Relaxed crystal structures

SmInO3 (Pnma), relaxed in r2SCAN+rVV10:
{"group": "Pnma", "cell": {"a": 5.893, "b": 8.098, "c": 5.564}, "sites": [["Sm", "4c", 0.0646, 0.25, 0.4794], ["In", "4a", 0, 0, 0], ["O", "4c", 0.4433, 0.25, 0.6306], ["O", "8d", 0.1927, 0.567, 0.6885]]}

HoScO3 (Pnma), relaxed in r2SCAN+rVV10:
{"group": "Pnma", "cell": {"a": 5.683, "b": 7.862, "c": 5.38}, "sites": [["Ho", "4c", 0.0634, 0.25, 0.4803], ["Sc", "4a", 0, 0, 0], ["O", "4c", 0.4424, 0.25, 0.6317], ["O", "8d", 0.1922, 0.5684, 0.6888]]}

PrGaO3 (Pnma), relaxed in r2SCAN+rVV10:
{"group": "Pnma", "cell": {"a": 5.493, "b": 7.74, "c": 5.468}, "sites": [["Pr", "4c", 0.0359, 0.25, 0.4914], ["Ga", "4a", 0, 0, 0], ["O", "4c", 0.4865, 0.25, 0.5751], ["O", "8d", 0.2169, 0.5405, 0.7178]]}

DyAlO3 (Pnma), relaxed in r2SCAN+rVV10:
{"group": "Pnma", "cell": {"a": 5.299, "b": 7.362, "c": 5.163}, "sites": [["Dy", "4c", 0.0513, 0.25, 0.4879], ["Al", "4a", 0, 0, 0], ["O", "4c", 0.4792, 0.25, 0.5838], ["O", "8d", 0.2076, 0.5443, 0.7073]]}

NaSbO3 (Pnma), relaxed in r2SCAN+rVV10:
{"group": "Pnma", "cell": {"a": 5.454, "b": 7.659, "c": 5.369}, "sites": [["Na", "4c", 0.0433, 0.25, 0.4899], ["Sb", "4a", 0, 0, 0], ["O", "4c", 0.4744, 0.25, 0.5914], ["O", "8d", 0.2032, 0.5469, 0.7004]]}
